Relaxed structures from a DFT study of O on an outer site of S in free-standing monolayer TiS3

They can include metastable forms and reference structures, such as a clean host or a free molecule. Learned potentials proposed many of the starting structures, and made any amorphous part.

A slab (OS143Ti48, charge -1, net moment 1 μB), relaxed in r2SCAN+rVV10:
192
Lattice="20.407 0 0 0 20.027 0 0 0 22" pbc="T T F"
S 3.408 1.483 8.109
S 6.81 1.477 8.145
S 16.997 1.477 8.143
S 20.399 1.483 8.108
S 3.408 3.519 8.126
S 6.812 3.513 8.148
S 16.997 3.513 8.146
S 20.401 3.519 8.124
S 3.415 16.477 8.122
S 6.815 16.494 8.148
S 16.995 16.494 8.147
S 20.395 16.477 8.123
S 3.416 18.513 8.105
S 6.813 18.53 8.149
S 16.999 18.529 8.146
S 20.397 18.512 8.103
S 10.205 1.474 8.163
S 13.602 1.474 8.162
S 10.206 3.509 8.162
S 13.601 3.51 8.162
S 0.003 6.485 8.171
S 3.4 6.485 8.172
S 6.797 6.484 8.172
S 10.202 6.484 8.167
S 13.607 6.484 8.167
S 17.012 6.484 8.171
S 0.002 8.52 8.178
S 3.4 8.52 8.178
S 6.798 8.519 8.175
S 10.202 8.519 8.17
S 13.607 8.52 8.17
S 17.011 8.519 8.174
S 0.002 11.48 8.177
S 3.403 11.48 8.177
S 6.802 11.486 8.173
S 10.205 11.489 8.171
S 13.607 11.489 8.171
S 17.01 11.487 8.173
S 0.003 13.515 8.169
S 3.402 13.515 8.169
S 6.799 13.521 8.172
S 10.203 13.524 8.168
S 13.608 13.524 8.168
S 17.013 13.521 8.172
S 10.208 16.497 8.166
S 13.601 16.497 8.165
S 10.207 18.533 8.163
S 13.603 18.532 8.161
Ti 1.7 2.491 9.609
Ti 5.099 2.49 9.635
Ti 18.709 2.49 9.633
Ti 1.702 17.504 9.6
Ti 5.103 17.512 9.637
Ti 18.707 17.512 9.635
Ti 8.502 2.491 9.661
Ti 11.904 2.491 9.667
Ti 15.306 2.492 9.659
Ti 1.701 7.497 9.679
Ti 5.097 7.497 9.68
Ti 8.501 7.5 9.672
Ti 11.904 7.5 9.67
Ti 15.308 7.5 9.672
Ti 18.712 7.497 9.679
Ti 1.702 12.503 9.676
Ti 5.1 12.505 9.678
Ti 8.503 12.507 9.673
Ti 11.906 12.508 9.672
Ti 15.309 12.507 9.673
Ti 18.712 12.505 9.678
Ti 8.505 17.515 9.663
Ti 11.905 17.517 9.67
Ti 15.306 17.515 9.661
S 1.701 19.981 10.443
S 1.7 4.985 10.545
S 1.702 15.01 10.542
S 5.09 20.024 10.525
S 18.719 20.023 10.522
S 5.098 4.988 10.553
S 8.502 4.994 10.557
S 11.904 4.996 10.559
S 15.306 4.994 10.557
S 18.709 4.988 10.552
S 1.702 10 10.574
S 5.099 10.002 10.573
S 8.502 10.003 10.568
S 11.905 10.005 10.565
S 15.309 10.003 10.567
S 18.711 10.002 10.573
S 5.103 15.017 10.551
S 8.504 15.014 10.56
S 11.906 15.014 10.563
S 15.307 15.014 10.559
S 18.709 15.017 10.55
S 8.495 20.018 10.557
S 11.904 20.019 10.564
S 15.314 20.018 10.554
S 0.012 2.476 11.385
S 3.388 2.476 11.386
S 6.789 2.489 11.417
S 10.2 2.492 11.431
S 13.609 2.492 11.43
S 17.019 2.489 11.415
S 0.007 7.486 11.449
S 3.395 7.485 11.449
S 6.801 7.496 11.44
S 10.203 7.5 11.436
S 13.606 7.5 11.436
S 17.008 7.496 11.44
S 0.007 12.515 11.447
S 3.397 12.514 11.447
S 6.803 12.509 11.44
S 10.204 12.509 11.438
S 13.607 12.509 11.438
S 17.009 12.51 11.44
S 0.012 17.526 11.385
S 3.391 17.526 11.386
S 6.791 17.521 11.417
S 10.201 17.519 11.433
S 13.61 17.519 11.432
S 17.019 17.521 11.415
Ti 6.772 0.005 12.307
Ti 10.195 -0.001 12.327
Ti 13.615 -0.001 12.325
Ti 17.037 0.005 12.304
Ti 0.007 4.955 12.319
Ti 3.393 4.955 12.319
Ti 6.798 4.988 12.32
Ti 10.202 4.997 12.324
Ti 13.606 4.997 12.324
Ti 17.01 4.988 12.319
Ti 0.002 10 12.34
Ti 3.401 10 12.34
Ti 6.803 10.002 12.335
Ti 10.204 10.004 12.331
Ti 13.606 10.004 12.331
Ti 17.008 10.002 12.335
Ti 0.004 15.036 12.311
Ti 3.401 15.036 12.311
Ti 6.8 15.02 12.321
Ti 10.204 15.015 12.328
Ti 13.608 15.015 12.327
Ti 17.011 15.02 12.321
Ti 0.057 20.015 12.261
Ti 3.344 20.015 12.262
O 1.699 0.791 13.256
S 1.702 16.136 13.738
S 4.973 1.004 13.808
S 8.458 1.014 13.826
S 11.905 1.013 13.832
S 15.352 1.014 13.824
S 18.834 1.003 13.807
S 1.7 3.862 13.773
S 5.112 3.954 13.822
S 8.507 3.974 13.822
S 11.904 3.978 13.824
S 15.301 3.973 13.821
S 18.695 3.954 13.821
S 5.087 5.989 13.818
S 8.493 6.009 13.827
S 11.904 6.013 13.829
S 15.314 6.008 13.826
S 18.721 5.989 13.818
S 1.702 8.985 13.845
S 5.106 8.981 13.838
S 8.506 8.986 13.836
S 11.906 8.987 13.833
S 15.304 8.986 13.836
S 18.705 8.981 13.838
S 1.702 11.024 13.835
S 5.103 11.017 13.843
S 8.505 11.022 13.835
S 11.905 11.022 13.834
S 15.306 11.022 13.835
S 18.708 11.017 13.843
S 5.098 14.004 13.809
S 8.499 14.001 13.828
S 11.906 13.998 13.83
S 15.313 14.001 13.828
S 18.714 14.004 13.809
S 5.097 16.039 13.831
S 8.501 16.037 13.826
S 11.906 16.033 13.83
S 15.311 16.037 13.826
S 18.715 16.039 13.83
S 5.076 19 13.77
S 8.485 19.006 13.811
S 11.905 19.005 13.822
S 15.325 19.006 13.809
S 18.731 19 13.768
S 1.7 5.904 13.865
S 1.702 14.099 13.883
S 1.7 19.254 13.897

A slab (OS143Ti48, charge -2), relaxed in r2SCAN+rVV10:
192
Lattice="20.407 0 0 0 20.027 0 0 0 22" pbc="T T F"
S 0.002 1.48 8.146
S 3.399 1.481 8.144
S 3.416 3.519 8.116
S 20.393 3.518 8.113
S 3.417 16.473 8.146
S 20.39 16.472 8.148
S 3.412 18.512 8.145
S 20.398 18.51 8.143
S 6.802 1.463 8.187
S 10.203 1.468 8.205
S 13.605 1.468 8.205
S 17.006 1.464 8.186
S 6.823 3.501 8.17
S 10.21 3.504 8.206
S 13.599 3.503 8.206
S 16.985 3.502 8.171
S -0.001 6.487 8.173
S 3.403 6.489 8.171
S 6.802 6.487 8.183
S 10.204 6.486 8.188
S 13.605 6.485 8.188
S 17.007 6.488 8.183
S 3.405 8.526 8.171
S 6.806 8.524 8.182
S 10.206 8.523 8.188
S 13.603 8.523 8.188
S 17.003 8.525 8.183
S 20.404 8.525 8.169
S 3.405 11.488 8.167
S 6.809 11.502 8.186
S 10.205 11.504 8.2
S 13.603 11.503 8.2
S 16.999 11.503 8.186
S 20.403 11.487 8.169
S 0.006 13.523 8.179
S 3.396 13.525 8.181
S 6.797 13.54 8.196
S 10.202 13.54 8.199
S 13.607 13.54 8.198
S 17.012 13.54 8.197
S 6.815 16.5 8.196
S 10.206 16.507 8.218
S 13.601 16.507 8.218
S 16.992 16.5 8.194
S 6.806 18.537 8.201
S 10.204 18.543 8.219
S 13.607 18.542 8.219
S 17.004 18.538 8.202
Ti 1.701 2.519 9.633
Ti 1.701 17.49 9.635
Ti 5.082 2.498 9.661
Ti 8.49 2.484 9.701
Ti 11.904 2.485 9.712
Ti 15.319 2.484 9.701
Ti 18.727 2.498 9.661
Ti 1.701 7.507 9.675
Ti 5.094 7.504 9.684
Ti 8.497 7.505 9.69
Ti 11.904 7.503 9.694
Ti 15.311 7.505 9.69
Ti 18.715 7.504 9.684
Ti 1.701 12.501 9.689
Ti 5.085 12.507 9.689
Ti 8.492 12.521 9.7
Ti 11.904 12.522 9.703
Ti 15.316 12.521 9.7
Ti 18.724 12.507 9.689
Ti 5.083 17.51 9.681
Ti 8.489 17.524 9.716
Ti 11.904 17.526 9.723
Ti 15.32 17.524 9.716
Ti 18.725 17.51 9.681
S 1.701 5.009 10.533
S 1.701 19.96 10.479
S 5.106 5.003 10.555
S 8.504 5 10.58
S 11.904 4.999 10.589
S 15.305 5 10.58
S 18.702 5.003 10.555
S 1.701 10.006 10.564
S 5.1 10.003 10.577
S 8.502 10.009 10.583
S 11.904 10.009 10.586
S 15.306 10.009 10.583
S 18.709 10.003 10.577
S 1.701 15.023 10.576
S 5.076 15.01 10.606
S 8.499 15.019 10.602
S 11.904 15.021 10.607
S 15.309 15.019 10.602
S 18.733 15.01 10.606
S 5.047 20.023 10.599
S 8.486 20.023 10.612
S 11.904 20.023 10.622
S 15.323 20.023 10.612
S 18.762 20.023 10.599
S 0.011 2.528 11.384
S 3.391 2.527 11.384
S 6.778 2.499 11.444
S 17.032 2.499 11.444
S 0.009 7.495 11.442
S 3.393 7.495 11.442
S 6.797 7.504 11.448
S 17.011 7.504 11.448
S 0.002 12.493 11.438
S 3.4 12.492 11.438
S 0.009 17.502 11.415
S 3.393 17.501 11.415
S 10.196 2.498 11.467
S 13.613 2.498 11.467
S 10.202 7.505 11.453
S 13.607 7.505 11.453
S 6.793 12.51 11.456
S 10.201 12.513 11.462
S 13.608 12.513 11.462
S 17.015 12.51 11.456
S 6.774 17.523 11.461
S 10.195 17.524 11.479
S 13.614 17.524 11.479
S 17.035 17.523 11.461
Ti 6.706 0.003 12.346
Ti 17.103 0.003 12.346
Ti 0.017 4.958 12.313
Ti 3.385 4.958 12.313
Ti 6.787 4.994 12.332
Ti 10.197 5.002 12.347
Ti 13.612 5.002 12.347
Ti 17.022 4.993 12.332
Ti 0.023 10.023 12.35
Ti 3.379 10.023 12.35
Ti 6.787 10.01 12.342
Ti 10.198 10.01 12.346
Ti 13.611 10.01 12.346
Ti 17.022 10.01 12.342
Ti 10.176 0.006 12.374
Ti 13.633 0.006 12.374
Ti 6.757 15.023 12.351
Ti 10.19 15.018 12.363
Ti 13.618 15.018 12.363
Ti 17.052 15.023 12.351
Ti 0.087 15.069 12.436
Ti 3.315 15.069 12.436
Ti 0.217 19.961 12.438
Ti 3.184 19.961 12.438
O 1.701 0.827 13.163
S 1.701 3.838 13.745
S 1.701 13.831 13.704
S 4.938 1.015 13.843
S 18.871 1.016 13.842
S 5.105 3.969 13.836
S 8.502 3.98 13.84
S 11.904 3.986 13.848
S 15.306 3.98 13.84
S 18.703 3.97 13.837
S 5.078 6.006 13.813
S 8.486 6.016 13.845
S 15.323 6.016 13.845
S 18.73 6.007 13.812
S 1.701 8.956 13.796
S 5.094 8.997 13.849
S 8.498 8.99 13.846
S 11.904 8.991 13.85
S 15.31 8.99 13.846
S 5.101 11.034 13.843
S 8.5 11.026 13.848
S 11.904 11.027 13.848
S 15.309 11.026 13.848
S 18.707 11.035 13.842
S 1.701 18.516 13.837
S 8.472 19.01 13.849
S 15.337 19.01 13.849
S 8.43 1.015 13.869
S 11.904 1.019 13.879
S 15.378 1.015 13.869
S 1.701 5.891 13.873
S 11.904 6.022 13.85
S 18.715 8.998 13.85
S 1.701 11.052 13.858
S 5.078 14.017 13.869
S 8.484 14 13.857
S 11.905 13.999 13.865
S 15.325 14 13.857
S 18.73 14.018 13.87
S 8.494 16.035 13.86
S 11.904 16.034 13.865
S 15.314 16.035 13.86
S 5.108 16.051 13.883
S 18.701 16.052 13.881
S 1.7 16.382 13.864
S 5.069 19.012 13.885
S 11.904 19.012 13.865
S 18.74 19.013 13.887

A slab (OS143Ti48, charge -1, net moment 1 μB), relaxed in HSE06:
192
Lattice="20.373 0 0 0 20.0266 0 0 0 22" pbc="T T F"
S 3.409 3.51 8.146
S 20.359 3.51 8.146
S 3.398 1.483 8.161
S 6.794 1.467 8.202
S 10.187 1.47 8.218
S 13.581 1.47 8.218
S 16.975 1.467 8.203
S 20.37 1.483 8.161
S 6.806 3.494 8.191
S 10.191 3.495 8.218
S 13.578 3.495 8.218
S 16.962 3.494 8.191
S -0.001 6.487 8.197
S 3.396 6.487 8.197
S 6.79 6.483 8.204
S 10.186 6.483 8.206
S 13.582 6.483 8.206
S 16.979 6.484 8.204
S 3.399 8.513 8.196
S 6.794 8.51 8.203
S 10.188 8.509 8.207
S 13.581 8.509 8.207
S 16.975 8.51 8.203
S 20.37 8.513 8.196
S 3.398 11.484 8.2
S 6.795 11.494 8.205
S 10.188 11.497 8.21
S 13.581 11.498 8.21
S 16.974 11.495 8.205
S 20.37 11.484 8.2
S 0 13.51 8.198
S 3.395 13.51 8.198
S 6.79 13.521 8.208
S 10.186 13.524 8.21
S 13.582 13.524 8.21
S 16.979 13.521 8.208
S 3.412 16.479 8.158
S 6.805 16.506 8.198
S 10.19 16.507 8.222
S 13.578 16.508 8.222
S 16.964 16.506 8.198
S 20.356 16.479 8.158
S 3.405 18.505 8.155
S 6.795 18.533 8.208
S 10.187 18.533 8.222
S 13.581 18.533 8.222
S 16.974 18.533 8.209
S 20.363 18.505 8.156
Ti 1.698 2.508 9.633
Ti 1.698 17.491 9.632
Ti 5.08 2.488 9.666
Ti 8.48 2.481 9.699
Ti 11.884 2.482 9.708
Ti 15.288 2.482 9.699
Ti 18.688 2.488 9.666
Ti 1.698 7.5 9.683
Ti 5.089 7.496 9.69
Ti 8.486 7.495 9.693
Ti 11.884 7.495 9.696
Ti 15.283 7.495 9.693
Ti 18.68 7.496 9.69
Ti 1.698 12.5 9.688
Ti 5.088 12.504 9.692
Ti 8.485 12.51 9.697
Ti 11.884 12.511 9.699
Ti 15.283 12.51 9.697
Ti 18.68 12.504 9.692
Ti 5.081 17.512 9.674
Ti 8.481 17.521 9.704
Ti 11.884 17.522 9.712
Ti 15.288 17.521 9.704
Ti 18.688 17.512 9.674
S 1.698 5.003 10.548
S 1.698 19.964 10.476
S 5.094 4.995 10.566
S 8.489 4.993 10.585
S 11.884 4.993 10.592
S 15.28 4.993 10.585
S 18.674 4.995 10.566
S 1.698 10 10.579
S 5.093 9.998 10.583
S 8.488 10.002 10.586
S 11.884 10.003 10.587
S 15.28 10.002 10.586
S 18.676 9.998 10.583
S 1.698 15.001 10.556
S 5.091 15.005 10.576
S 8.488 15.012 10.591
S 11.884 15.013 10.597
S 15.28 15.013 10.591
S 18.677 15.005 10.576
S 5.047 20.02 10.593
S 8.475 20.017 10.606
S 11.884 20.017 10.614
S 15.294 20.017 10.607
S 18.722 20.02 10.593
S 0.015 2.513 11.388
S 3.381 2.512 11.387
S 6.769 2.493 11.437
S 16.999 2.493 11.437
S 0.006 7.492 11.442
S 3.389 7.491 11.442
S 6.788 7.497 11.444
S 10.185 7.498 11.448
S 13.583 7.498 11.448
S 16.981 7.497 11.444
S 0.004 12.501 11.443
S 3.392 12.501 11.443
S 6.787 12.505 11.447
S 16.981 12.505 11.447
S 0.015 17.495 11.403
S 3.381 17.494 11.403
S 6.769 17.516 11.441
S 17 17.516 11.442
S 10.18 2.491 11.456
S 13.589 2.491 11.456
S 10.185 12.507 11.451
S 13.584 12.507 11.451
S 10.18 17.516 11.46
S 13.589 17.517 11.46
Ti 6.713 -0.001 12.336
Ti 17.056 -0.001 12.337
Ti 0.013 4.953 12.315
Ti 3.382 4.953 12.315
Ti 6.779 4.985 12.33
Ti 10.182 4.993 12.343
Ti 13.587 4.993 12.343
Ti 16.989 4.985 12.33
Ti 0.005 9.998 12.337
Ti 3.391 9.998 12.337
Ti 6.786 10 12.338
Ti 10.185 10.002 12.34
Ti 13.584 10.002 12.34
Ti 16.982 10 12.338
Ti 0.02 15.041 12.332
Ti 3.376 15.041 12.332
Ti 6.776 15.019 12.336
Ti 10.181 15.015 12.348
Ti 13.588 15.015 12.348
Ti 16.993 15.019 12.336
Ti 0.179 20.003 12.392
Ti 3.217 20.003 12.391
Ti 10.165 20.023 12.36
Ti 13.604 20.023 12.361
O 1.698 0.866 13.168
S 1.697 3.858 13.745
S 4.97 1.008 13.825
S 8.435 1.005 13.837
S 11.884 1.005 13.848
S 15.333 1.005 13.837
S 18.798 1.008 13.825
S 5.094 3.963 13.816
S 8.487 3.977 13.822
S 11.884 3.981 13.828
S 15.282 3.977 13.822
S 18.674 3.964 13.816
S 5.073 5.989 13.802
S 8.475 6.002 13.825
S 11.884 6.007 13.83
S 15.294 6.002 13.825
S 18.695 5.989 13.802
S 1.698 8.964 13.803
S 5.091 8.988 13.828
S 8.488 8.988 13.826
S 11.884 8.989 13.827
S 15.281 8.988 13.826
S 18.678 8.988 13.828
S 1.698 10.998 13.841
S 5.092 11.015 13.822
S 8.487 11.014 13.827
S 11.884 11.015 13.828
S 15.281 11.014 13.827
S 18.676 11.015 13.822
S 1.698 14.01 13.79
S 5.076 14.016 13.819
S 8.477 14.002 13.828
S 11.884 13.999 13.834
S 15.292 14.002 13.828
S 18.692 14.016 13.82
S 5.091 16.041 13.817
S 8.483 16.027 13.829
S 11.884 16.025 13.835
S 15.286 16.028 13.83
S 18.678 16.042 13.817
S 1.698 16.096 13.807
S 1.698 18.797 13.82
S 5.043 19.013 13.832
S 8.454 19.008 13.824
S 11.884 19.008 13.839
S 15.315 19.008 13.824
S 18.726 19.014 13.833
S 1.698 5.893 13.854

A slab (OS143Ti48), relaxed in HSE06:
192
Lattice="20.373 0 0 0 20.0266 0 0 0 22" pbc="T T F"
S 3.402 1.491 8.137
S 20.366 1.491 8.137
S 3.409 16.48 8.139
S 20.36 16.48 8.139
S 3.407 18.506 8.126
S 20.362 18.506 8.126
S 6.798 1.483 8.174
S 10.188 1.481 8.189
S 13.58 1.481 8.189
S 16.971 1.483 8.174
S 3.402 3.516 8.154
S 6.799 3.509 8.175
S 10.19 3.506 8.19
S 13.579 3.506 8.19
S 16.969 3.509 8.175
S 20.366 3.516 8.154
S 0.001 6.489 8.208
S 3.394 6.489 8.208
S 6.786 6.488 8.21
S 10.185 6.488 8.206
S 13.584 6.488 8.206
S 16.982 6.488 8.21
S 0.001 8.513 8.214
S 3.394 8.513 8.214
S 6.786 8.512 8.211
S 10.185 8.512 8.207
S 13.584 8.512 8.207
S 16.982 8.512 8.211
S 0 11.481 8.205
S 3.396 11.481 8.205
S 6.789 11.487 8.203
S 10.186 11.489 8.202
S 13.582 11.489 8.202
S 16.979 11.487 8.203
S 0.001 13.506 8.198
S 3.395 13.506 8.198
S 6.786 13.511 8.202
S 10.185 13.513 8.199
S 13.584 13.513 8.199
S 16.982 13.511 8.202
S 6.805 16.496 8.166
S 10.191 16.499 8.185
S 13.577 16.5 8.185
S 16.964 16.496 8.166
S 6.799 18.522 8.166
S 10.189 18.524 8.182
S 13.579 18.525 8.182
S 16.969 18.522 8.166
Ti 1.698 2.492 9.621
Ti 5.09 2.49 9.647
Ti 18.678 2.49 9.647
Ti 1.698 17.501 9.605
Ti 5.093 17.509 9.638
Ti 18.675 17.509 9.638
Ti 8.488 2.492 9.671
Ti 11.884 2.492 9.678
Ti 15.281 2.492 9.671
Ti 1.698 7.497 9.697
Ti 5.088 7.496 9.699
Ti 8.486 7.498 9.692
Ti 11.884 7.499 9.691
Ti 15.282 7.498 9.692
Ti 18.68 7.496 9.699
Ti 1.698 12.5 9.687
Ti 5.09 12.502 9.69
Ti 8.487 12.503 9.686
Ti 11.884 12.504 9.686
Ti 15.281 12.503 9.686
Ti 18.679 12.502 9.69
Ti 8.489 17.513 9.665
Ti 11.884 17.515 9.674
Ti 15.279 17.513 9.665
S 1.698 15.007 10.549
S 1.698 19.979 10.455
S 5.08 20.021 10.532
S 18.689 20.021 10.532
S 1.698 4.985 10.563
S 5.09 4.987 10.571
S 8.488 4.993 10.576
S 11.884 4.994 10.579
S 15.281 4.993 10.576
S 18.679 4.987 10.572
S 1.698 9.999 10.593
S 5.09 10 10.592
S 8.487 10.002 10.587
S 11.884 10.002 10.585
S 15.282 10.002 10.587
S 18.678 10 10.592
S 5.094 15.014 10.558
S 8.489 15.012 10.568
S 11.884 15.012 10.572
S 15.28 15.012 10.568
S 18.674 15.014 10.558
S 8.482 20.016 10.562
S 11.884 20.017 10.571
S 15.287 20.016 10.562
S 0.014 2.475 11.389
S 3.382 2.475 11.389
S 6.778 2.487 11.417
S 10.183 2.49 11.431
S 13.586 2.49 11.431
S 16.991 2.487 11.417
S 6.789 7.494 11.45
S 10.186 7.498 11.446
S 13.583 7.498 11.446
S 16.98 7.494 11.45
S 0.006 12.514 11.448
S 3.39 12.513 11.448
S 6.789 12.509 11.442
S 10.186 12.508 11.441
S 13.583 12.508 11.441
S 16.979 12.509 11.442
S 0.011 17.522 11.378
S 3.385 17.522 11.378
S 6.778 17.519 11.409
S 10.182 17.517 11.426
S 13.586 17.517 11.426
S 16.99 17.519 11.409
S 0.006 7.486 11.457
S 3.389 7.486 11.457
Ti 6.761 0 12.302
Ti 17.008 0 12.302
Ti 0.008 4.955 12.327
Ti 3.388 4.955 12.327
Ti 6.786 4.984 12.329
Ti 10.185 4.993 12.333
Ti 13.584 4.993 12.333
Ti 16.983 4.984 12.329
Ti 0.001 10.001 12.348
Ti 3.394 10.001 12.348
Ti 6.79 10.002 12.345
Ti 10.186 10.003 12.341
Ti 13.582 10.003 12.341
Ti 16.979 10.002 12.345
Ti 0.002 15.037 12.308
Ti 3.394 15.037 12.308
Ti 6.787 15.021 12.319
Ti 10.185 15.015 12.326
Ti 13.584 15.015 12.326
Ti 16.981 15.021 12.319
Ti 0.057 20.014 12.264
Ti 3.339 20.014 12.264
Ti 10.177 20.021 12.322
Ti 13.591 20.021 12.322
O 1.698 0.772 13.255
S 1.698 16.133 13.713
S 5.061 19.001 13.75
S 4.983 0.996 13.784
S 8.449 1.003 13.802
S 11.884 1.002 13.811
S 15.32 1.003 13.802
S 18.786 0.996 13.784
S 1.698 3.874 13.768
S 5.1 3.957 13.816
S 8.491 3.973 13.815
S 11.884 3.978 13.817
S 15.278 3.973 13.815
S 18.669 3.957 13.816
S 5.079 5.981 13.81
S 8.479 5.998 13.819
S 11.884 6.002 13.822
S 15.289 5.998 13.82
S 18.69 5.982 13.81
S 1.698 8.995 13.841
S 5.095 8.988 13.832
S 8.49 8.991 13.83
S 11.884 8.991 13.828
S 15.278 8.991 13.83
S 18.674 8.988 13.833
S 1.698 11.023 13.825
S 5.092 11.014 13.835
S 8.489 11.016 13.83
S 11.884 11.016 13.828
S 15.28 11.016 13.83
S 18.676 11.014 13.835
S 5.087 14.013 13.792
S 8.482 14.007 13.809
S 11.884 14.004 13.812
S 15.286 14.007 13.809
S 18.682 14.013 13.792
S 5.086 16.038 13.809
S 8.485 16.032 13.809
S 11.884 16.028 13.813
S 15.284 16.032 13.809
S 18.683 16.038 13.809
S 8.466 19.006 13.79
S 11.884 19.005 13.801
S 15.302 19.006 13.79
S 18.708 19.002 13.75
S 1.698 5.904 13.854
S 1.698 14.109 13.866
S 1.698 19.243 13.874

A slab (OS143Ti48, charge -2), relaxed in HSE06:
192
Lattice="20.373 0 0 0 20.0266 0 0 0 22" pbc="T T F"
S 3.414 3.515 8.123
S 20.355 3.515 8.123
S 0.006 1.487 8.174
S 3.389 1.487 8.174
S 6.786 1.463 8.209
S 10.185 1.468 8.22
S 13.584 1.468 8.22
S 16.983 1.463 8.21
S 6.813 3.491 8.185
S 10.192 3.495 8.223
S 13.576 3.494 8.222
S 16.955 3.491 8.185
S 3.399 6.493 8.177
S 6.795 6.489 8.191
S 10.188 6.487 8.199
S 13.581 6.487 8.199
S 16.974 6.489 8.192
S 20.369 6.492 8.178
S 3.402 8.521 8.175
S 6.798 8.517 8.191
S 10.189 8.515 8.201
S 13.579 8.515 8.201
S 16.97 8.517 8.19
S 20.367 8.52 8.174
S 3.401 11.491 8.172
S 6.802 11.506 8.193
S 10.19 11.507 8.21
S 13.579 11.507 8.21
S 16.967 11.506 8.194
S 20.368 11.491 8.172
S 0.005 13.518 8.189
S 3.391 13.518 8.19
S 6.789 13.534 8.206
S 10.186 13.534 8.212
S 13.582 13.534 8.211
S 16.98 13.534 8.206
S 3.414 16.474 8.162
S 6.804 16.503 8.212
S 10.189 16.511 8.232
S 13.58 16.511 8.233
S 16.965 16.502 8.213
S 20.355 16.474 8.162
S 3.406 18.503 8.16
S 6.795 18.531 8.216
S 10.186 18.537 8.234
S 13.582 18.536 8.234
S 16.973 18.53 8.215
S 20.362 18.503 8.159
Ti 1.698 2.54 9.638
Ti 1.698 17.483 9.635
Ti 5.071 2.502 9.667
Ti 8.474 2.48 9.702
Ti 11.884 2.48 9.712
Ti 15.294 2.481 9.702
Ti 18.698 2.503 9.667
Ti 1.698 7.508 9.663
Ti 5.088 7.504 9.676
Ti 8.484 7.502 9.687
Ti 11.884 7.5 9.692
Ti 15.284 7.502 9.687
Ti 18.681 7.504 9.676
Ti 1.698 12.496 9.681
Ti 5.078 12.503 9.683
Ti 8.479 12.519 9.697
Ti 11.884 12.52 9.702
Ti 15.289 12.519 9.697
Ti 18.691 12.504 9.683
Ti 5.076 17.506 9.684
Ti 8.475 17.522 9.717
Ti 11.884 17.523 9.724
Ti 15.294 17.522 9.717
Ti 18.693 17.507 9.684
S 1.698 5.022 10.525
S 1.698 19.937 10.487
S 5.101 5.008 10.551
S 8.49 4.997 10.579
S 11.884 4.996 10.589
S 15.279 4.998 10.579
S 18.668 5.009 10.551
S 1.698 10.005 10.553
S 5.094 10 10.569
S 8.49 10.007 10.579
S 11.884 10.007 10.584
S 15.279 10.007 10.579
S 18.674 10 10.568
S 1.698 15.018 10.571
S 5.067 15.004 10.605
S 8.485 15.016 10.602
S 11.884 15.018 10.607
S 15.283 15.016 10.602
S 18.701 15.004 10.605
S 5.029 20.018 10.609
S 8.468 20.021 10.616
S 11.884 20.02 10.624
S 15.301 20.021 10.616
S 18.74 20.018 10.609
S 0.013 2.55 11.373
S 3.382 2.549 11.373
S 6.764 2.499 11.436
S 17.004 2.5 11.436
S 0.008 7.5 11.42
S 3.388 7.5 11.42
S 6.786 7.503 11.433
S 10.184 7.502 11.44
S 13.584 7.502 11.44
S 16.982 7.503 11.433
S 0.001 12.484 11.417
S 3.395 12.484 11.417
S 6.781 12.505 11.441
S 10.183 12.51 11.449
S 13.585 12.51 11.449
S 16.988 12.505 11.441
S 0.009 17.487 11.406
S 3.387 17.487 11.406
S 10.178 2.495 11.457
S 13.591 2.495 11.457
S 6.763 17.518 11.451
S 10.178 17.522 11.469
S 13.59 17.522 11.469
S 17.006 17.519 11.451
Ti 0.015 4.97 12.293
Ti 3.381 4.97 12.293
Ti 6.775 4.994 12.321
Ti 10.18 4.998 12.336
Ti 13.589 4.998 12.336
Ti 16.994 4.994 12.321
Ti 0.021 10.026 12.326
Ti 3.375 10.026 12.326
Ti 6.776 10.009 12.326
Ti 10.181 10.007 12.333
Ti 13.588 10.007 12.333
Ti 16.993 10.009 12.326
Ti 6.747 15.019 12.34
Ti 17.022 15.019 12.34
Ti 6.693 20.023 12.342
Ti 17.075 20.023 12.342
Ti 10.159 0.004 12.366
Ti 13.609 0.003 12.366
Ti 10.173 15.016 12.354
Ti 13.595 15.016 12.354
Ti 0.088 15.068 12.419
Ti 3.308 15.068 12.419
Ti 0.222 19.924 12.433
Ti 3.173 19.924 12.432
O 1.698 0.784 13.142
S 1.698 3.87 13.719
S 1.698 13.836 13.667
S 4.927 1.001 13.814
S 8.416 1.007 13.847
S 15.353 1.008 13.846
S 18.842 1.002 13.813
S 5.091 3.976 13.805
S 8.485 3.982 13.814
S 11.884 3.987 13.823
S 15.283 3.983 13.815
S 18.678 3.977 13.806
S 1.698 5.907 13.839
S 5.072 6.004 13.788
S 8.474 6.009 13.821
S 11.884 6.014 13.826
S 15.295 6.009 13.82
S 18.696 6.004 13.787
S 1.698 8.969 13.762
S 5.082 9.002 13.816
S 8.482 8.992 13.816
S 11.884 8.992 13.821
S 15.286 8.992 13.817
S 18.687 9.003 13.817
S 1.698 11.043 13.823
S 5.093 11.03 13.809
S 8.485 11.018 13.82
S 11.885 11.019 13.822
S 15.284 11.019 13.82
S 18.676 11.03 13.808
S 5.069 14.02 13.845
S 8.471 14 13.831
S 11.884 14 13.839
S 15.297 14.001 13.831
S 18.699 14.021 13.845
S 8.479 16.026 13.836
S 11.885 16.026 13.841
S 15.29 16.026 13.835
S 1.698 16.372 13.839
S 1.698 18.487 13.816
S 8.461 19.01 13.826
S 11.884 19.013 13.841
S 15.307 19.011 13.827
S 11.885 1.012 13.857
S 5.099 16.044 13.851
S 18.669 16.045 13.851
S 5.067 19.008 13.876
S 18.702 19.009 13.877
